Relaxed point defects in Ru2Ge3 (P-4c2)

Each is one defect in a periodic cell, named by the atoms that it adds and removes. Nearby atoms may have rearranged, and its site needn't be the most stable one. Unless it was free, the lattice is the bulk crystal's, which may come from another functional.

Ga in place of one Ge atom (GaGe95Ru64, charge -1), relaxed in r2SCAN:
160
Lattice="0 11.472 -9.2777 11.472 0 -9.2777 -11.472 0 -9.2777" pbc="T T T"
Ru -0.02 11.452 -25.516
Ru 2.883 11.443 -24.338
Ge 0.872 9.846 -23.99
Ge 1.615 6.6 -22.398
Ge -1.613 10.609 -22.414
Ge 4.107 10.604 -22.391
Ru -0.002 8.602 -22.049
Ru -0.004 5.737 -20.877
Ge -1.876 7.609 -20.877
Ge 3.86 7.608 -20.872
Ge -3.864 9.602 -20.881
Ge 1.872 9.604 -20.878
Ru 5.737 11.468 -20.875
Ru -2.872 5.736 -19.703
Ru 2.866 5.734 -19.703
Ru -8.603 11.469 -19.698
Ru -2.865 11.47 -19.701
Ru 2.872 11.468 -19.692
Ru 8.601 11.47 -19.702
Ge -0.872 4.108 -19.36
Ge -4.868 7.358 -19.355
Ge 4.867 9.849 -19.35
Ge -0.865 9.851 -19.36
Ge 0.871 7.349 -19.348
Ge -6.608 9.866 -19.341
Ru -2.867 8.604 -18.558
Ru 2.867 8.601 -18.554
Ge -1.616 0.87 -17.772
Ge 1.608 4.844 -17.769
Ge -4.13 4.868 -17.773
Ge -7.353 6.603 -17.764
Ge -1.616 6.604 -17.769
Ge 4.106 6.597 -17.755
Ge -4.118 10.602 -17.765
Ge 1.615 10.602 -17.763
Ge 7.353 10.6 -17.76
Ge -9.82 10.614 -17.718
Ru -0.029 2.884 -17.41
Ru -5.733 8.602 -17.416
Ru -0.001 8.606 -17.416
Ru 5.733 8.602 -17.411
Ge -3.868 1.869 -16.241
Ga 1.876 1.869 -16.242
Ge 3.846 3.846 -16.237
Ge -1.895 3.875 -16.247
Ru -5.736 5.736 -16.237
Ru 0 5.742 -16.239
Ru 5.735 5.736 -16.237
Ge -9.6 7.601 -16.235
Ge -3.863 7.609 -16.238
Ge 1.868 7.602 -16.239
Ge 7.605 7.606 -16.238
Ge -7.597 9.581 -16.228
Ge -1.872 9.601 -16.237
Ge 3.86 9.6 -16.235
Ge 9.601 9.603 -16.238
Ru -2.877 -0.001 -15.059
Ru -8.605 5.731 -15.056
Ru -2.87 5.74 -15.057
Ru 2.871 5.738 -15.061
Ru 8.602 5.735 -15.061
Ge -0.86 1.651 -14.76
Ge 0.877 4.064 -14.771
Ge 4.845 1.61 -14.708
Ge -4.868 4.117 -14.712
Ge 6.598 4.107 -14.718
Ge -6.606 7.343 -14.701
Ge -0.868 7.355 -14.71
Ge 4.862 7.352 -14.711
Ge 10.601 7.354 -14.714
Ge -4.87 9.855 -14.706
Ge 0.869 9.854 -14.71
Ge 6.602 9.854 -14.71
Ru -2.869 2.868 -13.922
Ru 2.872 2.877 -13.89
Ru -8.604 8.592 -13.914
Ru -2.869 8.605 -13.919
Ru 2.865 8.605 -13.917
Ru 8.601 8.603 -13.919
Ge 1.586 0.872 -13.178
Ge -4.12 0.869 -13.126
Ge 7.346 0.87 -13.126
Ge -7.364 4.862 -13.111
Ge -1.602 4.865 -13.137
Ge 4.116 4.873 -13.121
Ge 9.848 4.87 -13.123
Ge -4.114 6.606 -13.12
Ge 1.607 6.598 -13.139
Ge 7.348 6.605 -13.13
Ge -1.622 10.605 -13.113
Ge 4.111 10.606 -13.114
Ru -5.735 2.868 -12.776
Ru -0.004 2.869 -12.777
Ru 5.734 2.865 -12.769
Ru -5.737 8.601 -12.769
Ru -0.001 8.608 -12.771
Ru 5.733 8.604 -12.771
Ru -5.734 0.002 -11.597
Ru 0.006 0 -11.608
Ge -7.604 1.876 -11.588
Ge -1.872 1.867 -11.605
Ge 3.848 1.867 -11.609
Ge 9.601 1.872 -11.596
Ge -9.605 3.851 -11.59
Ge -3.86 3.861 -11.601
Ge 1.874 3.869 -11.61
Ge 7.607 3.861 -11.6
Ru -5.734 5.737 -11.6
Ru 0.001 5.739 -11.6
Ru 5.736 5.738 -11.598
Ge -1.871 7.608 -11.594
Ge 3.858 7.61 -11.596
Ge -3.864 9.596 -11.597
Ge 1.868 9.601 -11.591
Ru -2.869 5.735 -10.423
Ru 2.868 5.736 -10.418
Ge -4.871 1.611 -10.061
Ge 0.873 1.621 -10.085
Ge 6.6 1.616 -10.076
Ge -6.597 4.117 -10.075
Ge -0.869 4.11 -10.084
Ge 4.864 4.106 -10.086
Ge -4.87 7.35 -10.067
Ge 0.871 7.353 -10.07
Ge -0.861 9.855 -10.063
Ge -10.601 1.594 -10.027
Ru -8.594 2.873 -9.308
Ru -2.867 2.866 -9.28
Ru 2.866 2.866 -9.276
Ru 8.592 2.868 -9.282
Ru -2.869 8.602 -9.279
Ru 2.868 8.603 -9.276
Ge -1.617 0.868 -8.487
Ge 4.117 0.868 -8.484
Ge -4.12 4.865 -8.486
Ge 1.615 4.863 -8.487
Ge -1.618 6.605 -8.487
Ge -7.395 0.878 -8.439
Ru -5.733 2.871 -8.134
Ru -0.001 2.865 -8.14
Ru 5.732 2.867 -8.138
Ru 0.001 8.597 -8.133
Ru -5.73 0 -6.959
Ru -0.002 0 -6.959
Ru 5.732 -0.001 -6.958
Ge -3.868 1.867 -6.957
Ge 1.869 1.869 -6.96
Ge -1.874 3.862 -6.961
Ge 3.862 3.862 -6.96
Ru -0.001 5.733 -6.961
Ru -2.867 -0.001 -5.778
Ru 2.865 0.001 -5.777
Ge -0.872 1.617 -5.433
Ge 4.865 1.616 -5.433
Ge 0.866 4.116 -5.435
Ru -2.872 2.867 -4.643
Ru 2.865 2.867 -4.644
Ge 1.618 0.875 -3.836
Ru -0.005 2.872 -3.501
Ru 0 0.006 -2.312

One interstitial H atom (Ge48HRu32, charge +1), loosely relaxed in r2SCAN:
81
Lattice="-11.472 0 0 0 -11.472 0 -5.736 -5.736 9.2777" pbc="T T T"
Ge -7.462 -10.593 0.847
Ge -4.088 -6.645 0.779
Ge -7.409 -4.856 0.804
Ge -4.053 -0.921 0.812
Ge -1.774 -10.612 0.889
Ge -9.676 -6.614 0.869
Ge -1.732 -4.863 0.899
Ge -9.725 -0.92 0.877
Ru -5.756 -8.631 1.045
Ru -5.733 -2.888 1.046
Ru -11.506 -8.625 1.086
Ru -11.475 -2.914 1.076
Ru -11.472 -11.486 2.25
Ru -5.735 -11.482 2.253
Ge -1.936 -7.714 2.301
Ru -11.446 -5.799 2.294
Ru -5.733 -5.747 2.257
Ge -3.934 -3.833 2.349
Ge -7.528 -1.936 2.343
Ge -3.979 -9.586 2.363
Ge -9.668 -9.536 2.385
Ge -7.54 -7.677 2.371
H -11.203 -7.542 2.44
Ge -9.652 -3.819 2.356
Ge -1.808 -1.953 2.355
Ru -8.611 -11.488 3.403
Ru -2.863 -11.489 3.41
Ru -2.866 -5.757 3.415
Ru -8.6 -5.748 3.426
Ge -10.624 -12.99 3.906
Ge -4.867 -12.977 3.902
Ge -6.609 -9.995 3.916
Ge -12.308 -9.92 3.868
Ge -4.878 -7.257 3.899
Ge -12.321 -4.269 3.938
Ge -6.601 -4.221 3.877
Ge -10.615 -6.899 4.325
Ru -2.868 -8.621 4.547
Ru -8.602 -2.862 4.533
Ru -8.609 -8.609 4.564
Ru -2.86 -2.883 4.554
Ge -9.793 -10.584 5.443
Ge -4.073 -4.842 5.446
Ge -13.19 -12.375 5.473
Ge -7.458 -12.384 5.486
Ge -4.029 -10.598 5.468
Ge -7.425 -6.653 5.478
Ge -13.313 -6.635 5.554
Ge -9.619 -4.776 5.627
Ru -11.459 -14.363 5.724
Ru -5.73 -14.351 5.685
Ru -5.732 -8.621 5.698
Ru -11.467 -8.628 5.753
Ru -11.467 -5.78 6.824
Ru -11.471 -11.5 6.885
Ru -5.737 -11.492 6.893
Ru -5.733 -5.759 6.917
Ge -13.302 -15.298 6.964
Ge -15.416 -13.418 6.998
Ge -9.634 -13.398 6.971
Ge -13.299 -9.576 6.973
Ge -7.523 -9.571 6.998
Ge -15.436 -7.694 7.031
Ge -9.605 -7.725 6.998
Ge -7.432 -15.274 7.097
Ru -14.322 -5.763 8.042
Ru -8.618 -5.75 8.034
Ru -14.337 -11.493 8.051
Ru -8.595 -11.49 8.071
Ge -10.634 -15.73 8.516
Ge -12.336 -13.052 8.477
Ge -10.609 -9.968 8.506
Ge -12.319 -7.315 8.467
Ge -16.332 -15.79 8.619
Ge -6.587 -12.934 8.598
Ge -16.351 -10.013 8.561
Ge -6.591 -7.245 8.581
Ru -14.353 -14.354 9.189
Ru -8.601 -14.359 9.198
Ru -14.337 -8.62 9.196
Ru -8.586 -8.619 9.203

One interstitial He atom (Ge48HeRu32), relaxed in r2SCAN with the lattice free:
81
Lattice="11.4842 -0.011 0.0313 -0.011 11.4959 -0.026 -5.7223 5.7324 9.2684" pbc="T T T"
Ru 2.874 2.866 0.118
Ru 2.87 8.636 0.122
Ru 8.613 2.849 0.174
Ru 8.642 8.582 0.339
Ge 1.323 10.62 0.543
Ge 4.39 0.857 0.614
Ge 10.127 0.861 0.599
Ge 7.101 10.548 0.578
Ge 1.407 4.904 0.697
Ge 10.053 6.588 0.774
Ge 3.971 6.548 1.025
Ge 7.491 4.835 1.085
Ru 0.017 2.889 1.233
Ru 5.758 2.881 1.307
Ru 0.004 8.623 1.277
Ru 5.716 8.589 1.347
Ge 7.707 1.626 2.215
Ge 1.953 1.665 2.192
Ge 3.76 9.827 2.208
Ge 9.53 9.857 2.198
Ge 3.749 3.833 2.335
Ru -0.009 11.506 2.34
Ge 9.592 3.831 2.429
Ge 1.933 7.664 2.367
Ge 7.733 7.669 2.448
Ru 5.741 11.476 2.375
Ru 5.717 5.743 2.51
Ru 0.028 5.767 2.486
Ge 0.875 3.822 3.618
Ru 2.891 5.748 3.553
Ru 8.58 5.724 3.58
Ge -0.984 7.659 3.638
Ge 6.674 3.829 3.7
Ge 4.86 7.657 3.732
Ru 2.855 11.511 3.665
Ru 8.606 11.481 3.699
Ge -0.932 13.129 3.843
Ge 4.837 13.16 3.832
Ge 6.654 9.826 3.873
Ge 0.9 9.867 3.851
Ru 2.892 2.903 4.719
Ru -2.891 14.375 4.731
Ru -2.893 8.614 4.801
Ru 2.85 8.61 4.759
Ge 4.634 4.943 5.043
Ge 1.119 6.656 4.982
Ge -1.445 4.903 5.291
Ge 7.204 6.587 5.372
Ge -1.52 10.63 5.467
Ge 4.218 10.634 5.451
Ge 1.496 12.438 5.462
Ge 7.274 12.367 5.497
Ru -0.045 14.406 5.701
Ru -0.005 8.642 5.891
Ru 5.734 8.625 5.947
Ru 5.726 14.352 5.918
Ge 2.047 4.545 6.294
Ge 3.753 7.399 6.772
Ge -1.938 7.555 6.937
Ge -3.772 15.453 6.857
Ru -0.002 5.763 7.035
Ge -3.799 9.71 6.953
Ge 1.928 9.691 6.961
Ge -1.824 13.3 6.98
Ge 3.758 13.299 6.963
Ru 5.749 5.723 7.075
Ru 0.009 11.495 7.109
Ru 5.737 11.49 7.11
He 1.437 14.355 7.654
Ru -2.852 5.734 8.223
Ru 2.876 5.728 8.225
Ge -4.8 7.524 8.349
Ru -2.864 11.501 8.26
Ru 2.888 11.46 8.298
Ge -0.883 15.42 8.346
Ge 4.699 15.42 8.329
Ge 0.957 7.532 8.373
Ge 4.824 9.671 8.399
Ge -4.838 13.276 8.42
Ge -0.867 9.827 8.564
Ge 0.837 12.675 9.044

One interstitial Fe atom (FeGe48Ru32, net moment 2 μB), relaxed in r2SCAN with the lattice free:
81
Lattice="11.5115 0.0078 0.0321 0.0078 11.5038 0.0384 -5.7336 -5.7248 9.2683" pbc="T T T"
Ru 2.873 2.871 0.112
Ru 8.61 2.892 0.207
Ru 2.845 8.641 0.207
Ru 8.601 8.65 0.263
Ge 1.013 10.543 0.329
Ge 4.742 0.821 0.387
Ge 10.115 0.861 0.612
Ge 7.083 10.634 0.657
Ge 1.42 4.833 0.79
Ge 7.153 4.9 0.799
Ge 10.06 6.636 0.789
Ge 4.219 6.609 0.889
Ru -0.046 2.834 1.184
Ru -0.028 8.597 1.331
Ru 5.722 2.908 1.371
Ru 5.743 8.618 1.393
Ge 2.174 0.988 1.5
Ge 7.718 1.676 2.191
Ge 3.751 9.86 2.174
Ge 9.596 4.025 2.324
Ge 1.931 7.535 2.349
Ge 7.719 7.487 2.345
Ge 9.538 9.792 2.311
Ru -0.013 -0.038 2.351
Ge 3.638 3.885 2.368
Ru 5.765 0.01 2.473
Ru -0.019 5.78 2.488
Ru 5.741 5.767 2.571
Fe 1.205 2.188 3.37
Ru 2.906 0.009 3.618
Ge 0.956 -1.787 3.731
Ge 6.742 -1.801 3.733
Ru 8.641 0.031 3.68
Ge -1.034 1.828 3.681
Ge 4.783 1.839 3.729
Ru 2.899 5.799 3.713
Ru 8.653 5.769 3.733
Ge 6.727 3.916 3.77
Ge 4.834 7.646 3.785
Ge -0.9 7.54 3.858
Ge 0.922 4.313 4.137
Ru -2.859 -2.846 4.819
Ru 2.889 -2.828 4.828
Ru -2.867 2.906 4.858
Ru 2.984 2.951 4.924
Ge 4.496 -0.849 5.19
Ge 4.551 4.956 5.247
Ge -1.325 -0.839 5.274
Ge 1.4 0.933 5.312
Ge 7.119 0.919 5.292
Ge 7.172 6.641 5.389
Ge -1.463 4.936 5.5
Ge 1.633 6.642 5.652
Ru 0.027 -2.858 5.962
Ru 5.782 -2.852 5.95
Ru 5.79 2.917 6.019
Ru 0.011 2.974 6.142
Ge 1.999 -1.572 6.81
Ge 3.813 1.618 6.811
Ge -3.762 -1.634 6.853
Ge -1.968 1.697 6.879
Ge -1.985 -3.895 6.96
Ge 3.827 -3.901 6.964
Ge 2.059 3.926 7.033
Ge -3.739 4.007 6.964
Ru 0.02 0.05 7.08
Ru 5.763 0.026 7.073
Ru 5.798 5.782 7.206
Ru -0.028 5.822 7.292
Ge -4.858 -3.769 8.269
Ge 0.985 -3.731 8.297
Ge 4.719 3.859 8.276
Ru 2.858 5.803 8.275
Ru -2.872 0.03 8.35
Ru 2.876 0.042 8.364
Ge -4.81 1.759 8.44
Ge -0.925 3.857 8.4
Ru -2.865 5.814 8.385
Ge -0.924 -1.661 8.49
Ge 4.807 -1.672 8.48
Ge 0.941 1.79 8.49

One interstitial Cl atom (ClGe48Ru32), relaxed in r2SCAN with the lattice free:
81
Lattice="11.5352 0.0067 0.0129 0.0067 11.5652 -0.009 -5.7537 5.772 9.2819" pbc="T T T"
Ru -0.018 3.123 0.381
Ge 3.924 0.775 0.71
Ru 5.718 2.862 0.842
Ge 9.464 0.842 0.888
Ge 1.948 4.842 0.904
Ge 7.638 4.801 0.853
Ru -0.014 8.657 0.859
Ru 5.751 8.66 0.856
Ge 1.952 10.349 1.046
Ge 7.679 10.337 1.011
Ge 3.783 6.947 1.058
Ge 9.549 7.047 1.069
Ru -0.046 5.789 1.962
Ru 5.731 5.786 2.008
Ru -0.026 11.414 1.99
Ru 5.797 11.544 2.01
Ge 2.729 2.4 2.145
Ge 9.734 3.763 2.121
Cl 0.384 2.062 2.398
Ge 7.199 2.007 2.559
Ge 1.371 7.754 2.62
Ge 7.139 7.769 2.633
Ge -1.431 9.51 2.617
Ge 4.347 9.569 2.599
Ge 4.848 3.728 3.006
Ru 8.654 5.793 3.065
Ru 8.63 11.529 3.102
Ru 2.908 11.576 3.089
Ru 2.871 5.791 3.166
Ge 0.88 4.597 4.047
Ge 4.82 6.947 4.137
Ge 0.946 10.414 4.139
Ru 8.683 2.887 4.231
Ge -0.949 6.854 4.156
Ge 6.731 10.424 4.169
Ge 4.899 12.503 4.199
Ge 6.823 4.874 4.318
Ru 8.636 8.648 4.295
Ru 2.872 8.672 4.271
Ge -1.058 12.515 4.345
Ru 2.992 2.932 4.433
Ru 5.805 14.47 5.326
Ge -1.909 4.685 5.526
Ru -0.003 8.647 5.514
Ru 5.761 8.68 5.528
Ge 1.892 12.586 5.475
Ru 0.003 14.421 5.493
Ge 3.776 4.876 5.569
Ge 7.748 12.647 5.554
Ge 1.964 6.94 5.676
Ge -2.011 10.246 5.825
Ge 3.782 10.28 5.792
Ge 7.751 7.14 5.918
Ru 5.747 11.646 6.518
Ru 0.003 5.767 6.622
Ru 5.798 5.752 6.605
Ru -0.031 11.535 6.638
Ge 4.093 13.618 6.869
Ge 1.613 15.33 6.993
Ge -1.511 13.524 7.122
Ge -4.231 15.318 7.051
Ge 1.374 9.505 7.313
Ge -1.291 7.786 7.384
Ge 4.565 7.84 7.504
Ge -4.622 9.581 7.491
Ru 2.82 11.551 7.726
Ru -2.871 5.768 7.777
Ru 2.899 5.797 7.78
Ru -2.912 11.521 7.786
Ge -0.869 15.97 8.505
Ge -4.864 12.839 8.586
Ge 4.858 16.074 8.633
Ge 0.903 12.78 8.657
Ge 0.951 6.815 8.842
Ge 4.826 10.838 8.79
Ru 2.889 14.444 8.837
Ge -4.89 6.693 8.896
Ge -0.961 10.506 8.892
Ru -2.885 14.428 8.875
Ru -2.892 8.648 9.038
Ru 2.86 8.62 9.048

One interstitial B atom (BGe48Ru32), relaxed in r2SCAN with the lattice free:
81
Lattice="11.5635 0.0056 -0.0001 0.0056 11.4867 0.0067 5.779 -5.735 9.2089" pbc="T T T"
Ru 8.702 2.87 0.039
Ru 2.894 2.882 0.062
Ru 2.866 8.597 0.096
Ru 8.694 8.598 0.06
B 5.79 10.909 0.139
Ge 10.218 0.85 0.565
Ge 1.505 4.861 0.718
Ge 7.318 4.862 0.736
Ge 4.298 6.648 0.709
Ge 10.064 6.621 0.722
Ge 1.559 10.623 0.758
Ge 3.995 0.858 0.899
Ge 7.84 10.712 1.038
Ru 5.81 8.74 1.121
Ru 11.562 2.867 1.197
Ru 11.598 8.609 1.189
Ru 5.77 2.888 1.263
Ru 5.813 -0.015 2.195
Ge 7.786 1.926 2.245
Ge 9.644 3.978 2.237
Ge 1.909 1.925 2.34
Ge 3.826 3.982 2.256
Ge 1.933 7.493 2.265
Ge 7.699 7.541 2.254
Ge 3.826 9.536 2.309
Ru 11.565 -0.014 2.392
Ru 11.567 5.738 2.361
Ru 5.793 5.776 2.353
Ge 9.729 9.505 2.394
Ru 2.93 -0.001 3.422
Ru 8.636 -0.019 3.402
Ge 10.678 1.844 3.638
Ru 2.88 5.736 3.614
Ru 8.677 5.739 3.579
Ge 6.644 -1.794 3.684
Ge 12.466 -1.849 3.68
Ge 4.891 1.787 3.651
Ge 6.668 4.065 3.796
Ge 12.454 4.161 3.918
Ge 4.89 7.311 3.94
Ge 10.684 7.28 3.953
Ru 8.684 -2.858 4.623
Ru 14.465 -2.862 4.637
Ru 8.676 2.839 4.632
Ru 14.435 2.845 4.639
Ge 10.196 -0.894 5.115
Ge 7.165 0.858 5.133
Ge 12.997 0.855 5.172
Ge 4.266 -0.868 5.273
Ge 7.395 6.607 5.445
Ge 4.185 4.842 5.454
Ge 9.91 4.874 5.521
Ge 13.232 6.6 5.578
Ru 5.802 -2.873 5.837
Ru 5.773 2.867 5.816
Ru 11.576 -2.921 5.868
Ru 11.54 2.893 5.865
Ge 9.572 1.581 6.625
Ge 13.526 -1.773 6.819
Ge 7.765 -1.729 6.77
Ge 15.387 1.768 6.807
Ge 9.608 -3.839 6.946
Ge 15.411 -3.834 6.916
Ru 5.79 -0.004 6.904
Ru 11.573 -0.014 6.903
Ge 7.705 3.846 6.91
Ge 13.527 3.83 6.939
Ru 5.781 5.743 7.002
Ru 11.57 5.714 7.188
Ru 14.468 -0.003 8.148
Ge 10.577 3.698 8.123
Ru 8.664 5.737 8.088
Ru 14.473 5.747 8.078
Ru 8.68 -0.003 8.167
Ge 6.7 -3.941 8.29
Ge 6.709 1.683 8.345
Ge 16.487 3.949 8.327
Ge 12.437 -3.915 8.388
Ge 10.659 -1.687 8.383
Ge 16.459 -1.683 8.354
Ge 12.5 1.676 8.362

One interstitial Ag atom (AgGe48Ru32), relaxed in r2SCAN with the lattice free:
81
Lattice="11.5235 0.0203 0 0.0202 11.5047 0 -5.7516 5.7422 9.3133" pbc="T T T"
Ru 2.927 2.861 0.048
Ru 2.858 8.666 0.048
Ge 4.87 0.855 0.125
Ru 8.69 2.897 0.087
Ru 8.619 8.65 0.087
Ge 0.915 10.673 0.125
Ge 9.995 0.879 0.692
Ge 7.313 10.669 0.692
Ge 1.641 4.843 0.88
Ge 7.401 4.879 0.886
Ge 4.144 6.684 0.88
Ge 9.908 6.669 0.886
Ru 0.015 2.883 1.212
Ru 5.794 2.904 1.189
Ru -0.01 8.623 1.189
Ru 5.769 8.644 1.212
Ag 2.902 11.516 1.185
Ge 7.707 1.857 2.295
Ge 3.873 3.886 2.335
Ge 1.912 7.641 2.335
Ge 9.601 9.69 2.295
Ru 0.007 11.506 2.319
Ru 5.798 11.526 2.319
Ge 9.656 3.92 2.372
Ru 0.016 5.759 2.397
Ru 5.768 5.769 2.397
Ge 7.652 7.628 2.372
Ge 1.882 1.926 2.465
Ge 3.903 9.601 2.465
Ru 2.892 5.764 3.575
Ru 8.654 5.774 3.574
Ru 8.664 11.526 3.557
Ge 0.935 9.797 3.751
Ge 6.676 9.809 3.776
Ru 2.902 11.516 3.774
Ge -0.871 13.223 3.776
Ge 4.87 13.235 3.751
Ge 6.656 4.16 3.924
Ge -0.871 7.368 3.924
Ge 0.869 4.196 3.985
Ge 4.916 7.331 3.985
Ru 2.912 8.638 4.734
Ru -2.856 8.658 4.688
Ru -2.863 14.354 4.688
Ru 2.893 14.394 4.734
Ge -1.425 10.635 5.304
Ge 7.23 12.397 5.304
Ge 4.349 10.612 5.401
Ge 1.456 12.42 5.401
Ge 4.144 4.909 5.517
Ge 1.641 6.618 5.517
Ge -1.72 4.914 5.609
Ge 7.505 6.614 5.609
Ru 0.056 8.617 5.869
Ru 5.814 8.616 5.895
Ru -0.009 14.416 5.895
Ru 5.749 14.415 5.869
Ge 1.971 9.836 6.846
Ge 3.834 13.196 6.846
Ge -3.794 9.779 6.903
Ge -1.925 13.233 6.903
Ge 3.889 7.678 7.035
Ge -1.928 7.799 6.994
Ru -0.003 11.512 7.043
Ru 5.808 11.521 7.043
Ge -3.791 15.213 6.994
Ge 1.916 15.354 7.035
Ru 0.01 5.762 7.128
Ru 5.774 5.766 7.128
Ru -2.869 5.754 7.848
Ru 2.892 5.764 8.141
Ge 1.043 7.711 8.222
Ge 4.762 15.321 8.222
Ru -2.859 11.506 8.305
Ru 2.902 11.516 8.298
Ge -4.862 7.646 8.355
Ge -0.856 15.366 8.355
Ge 4.895 9.947 8.612
Ge -0.879 9.962 8.634
Ge -4.839 13.05 8.634
Ge 0.91 13.085 8.612

One interstitial O atom (Ge48ORu32), relaxed in r2SCAN with the lattice free:
81
Lattice="11.4689 -0.0165 -0.0361 -0.0166 11.511 0.0257 5.7134 -5.743 9.2842" pbc="T T T"
Ru 2.793 8.611 0.042
Ru 2.848 2.887 0.072
Ru 8.586 2.872 0.083
Ru 8.51 8.68 0.253
Ge 7.112 4.885 0.599
Ge 4.291 6.625 0.592
Ge 4.212 0.863 0.736
Ge 1.421 4.886 0.662
Ge 7.104 10.669 0.667
Ge 9.875 6.651 0.776
Ge 9.839 0.873 0.856
Ge 1.578 10.666 0.895
Ru 5.706 2.874 1.194
Ru 11.446 2.861 1.217
Ru 5.666 8.628 1.223
Ru 11.432 8.646 1.339
Ge 3.783 4.027 2.215
Ge 9.5 3.998 2.215
Ge 1.93 7.502 2.25
Ge 7.616 1.806 2.284
Ge 1.942 1.88 2.299
Ru 5.701 5.759 2.333
Ge 7.605 7.534 2.277
Ge 3.765 9.635 2.313
Ru 5.709 -0.001 2.39
Ru 11.465 0.005 2.429
Ru 11.45 5.751 2.356
Ge 9.452 9.673 2.351
Ru 2.846 -0.01 3.495
Ru 8.606 0.015 3.574
Ru 2.847 5.752 3.62
Ru 8.588 5.76 3.588
Ge 12.35 -1.854 3.691
Ge 6.669 -1.755 3.73
Ge 4.845 1.833 3.666
Ge 10.529 1.821 3.705
Ge 6.649 4.068 3.727
Ge 12.364 4.061 3.793
Ge 4.808 7.441 3.803
Ge 10.556 7.473 3.793
Ru 8.607 -2.884 4.73
Ru 14.336 -2.884 4.694
Ru 14.329 2.839 4.683
Ru 8.587 2.891 4.724
Ge 4.424 -0.88 5.124
Ge 12.724 0.82 5.089
Ge 10.003 -0.868 5.325
Ge 4.205 4.88 5.414
Ge 9.981 4.887 5.356
Ge 7.23 6.619 5.396
Ge 12.996 6.604 5.424
Ge 7.37 0.842 5.49
Ru 5.794 2.903 5.739
Ru 5.731 -2.898 5.815
Ru 11.468 -2.892 5.87
Ru 11.464 2.88 5.854
Ge 15.247 1.517 6.612
Ge 13.428 -1.717 6.787
Ge 9.533 -3.992 6.895
Ge 15.291 -3.937 6.909
Ge 7.65 -1.882 6.933
Ge 9.527 1.845 6.938
Ge 7.64 3.948 6.943
Ge 13.424 3.893 6.944
Ru 5.742 -0.059 6.997
Ru 11.465 0.007 7.003
Ru 5.724 5.776 7.043
Ru 11.448 5.751 7.044
O 4.947 2.768 7.601
Ru 8.566 -0.013 8.16
Ru 14.315 -0.005 8.216
Ru 14.295 5.771 8.215
Ge 12.343 -3.955 8.349
Ge 10.521 -1.761 8.34
Ru 8.558 5.76 8.257
Ge 16.252 -1.749 8.381
Ge 12.411 1.772 8.361
Ge 10.51 4.043 8.447
Ge 6.585 -4.084 8.513
Ge 6.464 1.679 8.544
Ge 16.229 4.256 8.695
